Relaxed point defects in Bi14Mo5O36 (C2)

Each is one defect in a periodic cell, named by the atoms that it adds and removes. Nearby atoms may have rearranged, and its site needn't be the most stable one. Unless it was free, the lattice is the bulk crystal's, which may come from another functional.

One interstitial Ga atom (Bi28GaMo10O72, charge +3), loosely relaxed in r2SCAN:
111
Lattice="1.4571 -5.6649 -8.5403 -1.4571 -5.6649 8.5403 -17.2408 -2.8325 -0.0618" pbc="T T T"
O -13.498 -7.75 -7.676
O -0.542 -6.387 -6.809
Bi -9.892 -8.408 -6.654
O -3.398 -7.869 -6.241
Bi -15.376 -8.508 -5.829
O -8.371 -7.023 -5.756
O -5.808 -6.221 -5.4
O -11.112 -7.118 -5.333
O -13.821 -7.005 -4.923
O -13.817 -9.807 -4.766
Bi -3.623 -5.802 -4.737
Bi -6.351 -8.156 -4.459
O -16.47 -7.167 -4.307
O 0.727 -7.179 -4.312
Bi -9.524 -5.653 -4.246
Bi -12.194 -8.508 -3.852
O -1.97 -7.094 -3.814
O -1.905 -4.15 -3.65
Bi -14.869 -5.709 -3.405
Bi -14.876 -11.315 -3.342
O -9.82 -8.82 -3.267
O -4.623 -7.169 -3.34
O -4.642 -4.342 -3.234
O -7.324 -7.172 -2.817
Bi -0.42 -5.686 -2.807
O -7.581 -10.108 -2.728
O -12.17 -5.072 -2.473
O -12.588 -10.511 -2.309
Bi -3.156 -8.587 -2.317
Bi -3.066 -3.029 -2.127
O -7.727 -4.674 -2.049
Bi -5.886 -5.632 -1.787
O -13.667 -7.4 -1.734
O -15.616 -9.426 -1.589
Bi -8.582 -8.474 -1.594
O -15.46 -3.8 -1.557
Bi -8.618 -2.857 -1.535
O -16.318 -6.829 -1.43
O -10.314 -6.765 -1.358
O -16.494 -12.293 -1.264
O -2.415 -5.067 -1.056
Mo -11.571 -11.255 -1.032
O -2.166 -10.613 -1.004
Mo -11.448 -5.49 -0.907
O -1.022 -2.128 -0.887
O -5.303 -9.308 -0.812
O -1.225 -7.464 -0.807
Mo -14.687 -8.279 -0.618
O -5.107 -3.447 -0.583
Mo -14.315 -2.836 -0.621
O -10.463 -9.985 -0.471
O -10.33 -4.217 -0.355
O -13.024 -3.928 -0.069
O -4.179 -0.957 -0.075
Mo -17.123 -5.927 -0.023
Mo -0.053 -8.501 0.052
O -3.913 -7.21 0.143
O -13.508 -9.259 0.321
O -6.619 -7.138 0.321
O -6.895 -1.316 0.253
O -12.208 -11.994 0.471
Mo -2.937 -11.172 0.511
O -12.258 -6.361 0.495
Mo -2.741 -5.905 0.527
Mo -5.576 -8.478 0.813
O -15.382 -7.339 0.828
Mo -5.801 -2.609 0.831
O -16.149 -10.395 0.971
O -16.272 -4.803 1.052
O -0.888 -4.117 1.066
O -0.879 -9.556 1.214
O -3.839 -9.866 1.337
O -6.826 -9.592 1.432
Bi -11.67 -8.343 1.435
O -6.988 -3.786 1.446
O -3.687 -4.818 1.489
Bi -8.55 -11.227 1.654
O -1.626 -6.632 1.743
Bi -8.5 -5.645 1.656
Bi -14.083 -11.361 2.168
Bi -14.164 -5.69 2.247
O -9.944 -7.193 2.544
O -5.108 -7.932 2.584
Bi -16.819 -8.528 2.762
O -9.725 -4.217 2.812
O -12.769 -7.322 2.957
O -12.434 -10.016 3.131
O -9.569 -9.972 3.191
O -12.543 -4.203 3.237
O -7.3 -6.132 3.274
Bi -2.305 -2.815 3.328
Bi -2.297 -8.47 3.388
O -15.161 -9.862 3.692
O -15.266 -6.934 3.727
Bi -4.947 -5.688 3.765
Bi -7.011 -8.293 3.907
Ga -9.928 -8.312 3.997
O -17.881 -10.038 4.224
O -17.962 -7.173 4.222
Bi -10.784 -5.104 4.458
Bi -13.555 -8.583 4.589
O -3.305 -6.974 4.728
O -3.346 -4.15 4.826
O -11.206 -8.927 5.199
O -6.053 -4.341 5.221
O -8.82 -7.614 5.336
O -5.895 -7.118 5.276
Bi -1.838 -5.647 5.786
Bi -7.287 -5.565 6.511
O -11.964 -6.741 6.725
O -15.028 -7.369 6.786

One interstitial Ga atom (Bi28GaMo10O72, charge +1), loosely relaxed in r2SCAN:
111
Lattice="1.4571 -5.6649 -8.5403 -1.4571 -5.6649 8.5403 -17.2408 -2.8325 -0.0618" pbc="T T T"
O -13.609 -7.735 -7.774
O -0.388 -6.459 -6.866
Bi -9.844 -8.478 -6.645
O -3.283 -7.886 -6.279
O -8.191 -7.246 -5.925
Bi -15.361 -8.492 -5.797
O -5.855 -6.206 -5.395
O -11.103 -7.237 -5.322
O -13.818 -7.005 -4.876
O -13.786 -9.851 -4.803
Bi -3.687 -5.736 -4.763
Bi -6.483 -8.169 -4.573
O 0.736 -7.17 -4.353
O 0.728 -4.335 -4.283
Bi -9.253 -5.295 -3.951
O -1.978 -7.028 -3.866
Bi -12.063 -8.6 -3.839
O -1.935 -4.146 -3.681
Bi -14.916 -11.289 -3.53
Bi -14.938 -5.673 -3.414
O -4.703 -7.144 -3.341
O -9.886 -9.043 -3.188
O -4.63 -4.406 -3.23
O -7.482 -7.114 -2.956
Bi -0.472 -5.648 -2.809
O -7.543 -10.043 -2.728
O -7.553 -4.394 -2.623
Bi -3.243 -8.592 -2.358
O -12.351 -10.759 -2.323
O -12.396 -4.928 -2.339
Bi -3.229 -2.915 -2.269
Bi -5.877 -5.656 -1.937
O -15.31 -9.256 -1.695
Bi -8.616 -8.449 -1.634
O -13.376 -7.187 -1.554
O -10.382 -6.725 -1.637
O -15.823 -4.14 -1.583
Bi -8.61 -2.773 -1.591
O -16.481 -6.743 -1.365
O -16.701 -12.135 -1.123
O -1.409 -7.363 -0.969
O -2.183 -4.817 -0.959
Mo -11.341 -11.091 -0.896
O -2.235 -10.487 -0.946
Mo -11.563 -5.628 -0.89
O -1.181 -1.871 -0.844
O -5.227 -9.201 -0.728
Ga -14.704 -11.789 -0.554
Mo -14.272 -8.362 -0.577
O -5.119 -3.591 -0.59
Mo -14.641 -3.38 -0.423
O -10.368 -9.728 -0.271
O -10.479 -4.347 -0.331
O -4.04 -6.872 -0.233
O -4.052 -1.168 -0.176
Mo -17.127 -5.624 -0.148
O -13.074 -9.491 0.082
Mo -0.367 -8.334 0.167
O -13.231 -4.29 0.151
O -6.774 -1.36 0.258
O -6.766 -7.115 0.36
Mo -2.718 -5.861 0.386
O -11.972 -12.044 0.465
Mo -2.906 -11.311 0.497
O -11.98 -6.515 0.672
O -16.191 -10.398 0.84
Mo -5.713 -2.668 0.826
Mo -5.665 -8.414 0.85
O -15.015 -7.62 0.872
O -15.925 -4.625 0.859
O -0.606 -3.748 1.206
O -1.024 -9.486 1.344
O -3.902 -10.199 1.433
O -1.547 -6.781 1.474
O -6.909 -3.782 1.53
Bi -8.572 -11.275 1.596
O -6.818 -9.54 1.593
Bi -8.559 -5.627 1.56
O -3.466 -4.82 1.565
Bi -11.32 -8.435 1.949
O -4.732 -7.797 2.27
Bi -13.934 -5.816 2.272
Bi -13.984 -11.368 2.416
O -9.621 -7.228 2.616
Bi -16.778 -8.479 2.739
O -9.741 -4.295 2.837
O -9.69 -9.981 2.951
O -7.348 -6.131 3.188
O -12.565 -7.236 3.299
O -12.501 -4.313 3.274
Bi -2.391 -2.8 3.258
O -12.549 -10.012 3.41
Bi -2.368 -8.465 3.358
O -15.294 -6.995 3.66
Bi -5.122 -5.756 3.736
O -15.242 -9.859 3.765
Bi -7.911 -8.132 3.979
O -0.732 -4.341 4.23
O -0.731 -7.164 4.255
Bi -10.704 -5.326 4.504
Bi -13.549 -8.61 4.817
O -3.428 -6.996 4.764
O -3.4 -4.141 4.756
O -6.126 -7.16 5.186
O -6.106 -4.389 5.215
O -11.329 -8.962 5.373
O -8.925 -7.151 5.622
Bi -1.934 -5.627 5.705
Bi -7.333 -5.597 6.558
O -15.446 -7.876 6.918
O -11.534 -6.481 6.971

One interstitial Ga atom (Bi28GaMo10O72, charge +2, atomic moments summing to 0.9 μB), loosely relaxed in r2SCAN:
111
Lattice="1.4571 -5.6649 -8.5403 -1.4571 -5.6649 8.5403 -17.2408 -2.8325 -0.0618" pbc="T T T"
O -13.568 -7.709 -7.672
O -0.449 -6.467 -6.833
Bi -9.887 -8.466 -6.616
O -3.508 -7.936 -6.256
Bi -15.363 -8.505 -5.814
O -8.366 -7.073 -5.725
O -5.862 -6.102 -5.367
O -11.109 -7.14 -5.293
O -13.846 -7.03 -4.908
O -13.814 -9.882 -4.77
Bi -3.579 -5.855 -4.768
Bi -6.454 -8.062 -4.5
O -16.493 -7.225 -4.321
O 0.729 -7.247 -4.284
Bi -9.523 -5.736 -4.289
Bi -12.165 -8.606 -3.813
O -1.976 -7.112 -3.792
O -1.873 -4.181 -3.661
Bi -14.873 -11.327 -3.371
Bi -14.848 -5.676 -3.392
O -4.551 -4.317 -3.362
O -4.698 -7.117 -3.311
O -9.876 -8.867 -3.248
O -7.503 -7.038 -2.903
O -7.568 -9.985 -2.764
Bi -0.409 -5.71 -2.774
O -7.529 -4.155 -2.76
O -12.388 -5.027 -2.378
O -12.45 -10.613 -2.35
Bi -3.239 -8.64 -2.286
Bi -3.049 -2.918 -2.223
Bi -5.952 -5.428 -2.034
O -15.487 -9.378 -1.735
Bi -8.637 -8.405 -1.613
O -13.523 -7.404 -1.562
O -10.357 -6.703 -1.529
Bi -8.749 -2.73 -1.479
O -16.452 -6.751 -1.353
O -16.491 -12.334 -1.313
O -2.265 -4.995 -0.971
Mo -11.58 -11.194 -0.872
O -2.197 -10.535 -0.937
Mo -11.528 -5.536 -0.891
O -1.135 -1.927 -0.856
O -5.265 -9.407 -0.796
O -1.225 -7.544 -0.819
O -5.156 -3.485 -0.687
Mo -14.465 -8.496 -0.57
Mo -14.334 -2.856 -0.571
O -10.471 -9.901 -0.38
O -10.435 -4.236 -0.374
Mo -17.197 -5.769 -0.06
O -4.131 -1.111 -0.109
Mo -0.013 -8.532 0.023
O -3.981 -7.158 0.014
O -13.25 -9.612 0.12
O -13.139 -4.009 0.074
O -6.692 -7.037 0.218
O -6.885 -1.329 0.231
Mo -2.931 -11.293 0.516
Mo -2.804 -5.872 0.504
O -12.096 -6.384 0.613
O -12.127 -11.979 0.655
Mo -5.611 -8.358 0.667
O -16.065 -10.345 0.804
O -16.048 -4.734 0.798
Mo -5.826 -2.67 0.767
O -15.115 -7.627 0.865
O -0.74 -9.528 1.305
O -0.765 -3.894 1.257
O -7.061 -3.836 1.293
O -3.825 -10.086 1.435
O -3.759 -4.77 1.442
O -6.996 -9.453 1.476
Bi -8.491 -11.126 1.575
Bi -11.511 -8.425 1.737
O -1.688 -6.566 1.707
Bi -8.578 -5.72 1.681
Bi -14.091 -11.408 2.193
Bi -14.085 -5.737 2.234
O -5.137 -7.978 2.577
Bi -16.804 -8.508 2.747
O -9.867 -7.285 2.784
O -9.739 -4.286 2.862
O -9.787 -9.943 3.005
O -12.725 -7.289 3.096
O -12.537 -10.011 3.2
O -7.264 -6.156 3.2
O -12.568 -4.235 3.232
Bi -2.304 -2.861 3.348
Bi -2.283 -8.525 3.39
O -15.224 -9.897 3.726
Bi -6.939 -8.36 3.677
O -15.307 -6.993 3.686
Bi -4.963 -5.683 3.78
O -17.916 -10.075 4.227
Ga -9.672 -8.485 4.272
O -0.739 -4.376 4.272
Bi -10.749 -5.212 4.55
Bi -13.574 -8.601 4.66
O -3.344 -7.054 4.782
O -3.369 -4.194 4.855
O -11.279 -8.825 5.244
O -5.951 -7.144 5.221
O -6.094 -4.373 5.191
O -9.161 -7.145 5.565
Bi -1.834 -5.67 5.789
Bi -7.387 -5.64 6.453
O -16.848 -9.345 6.795
O -14.88 -7.365 7.011
O -11.874 -6.703 7.03
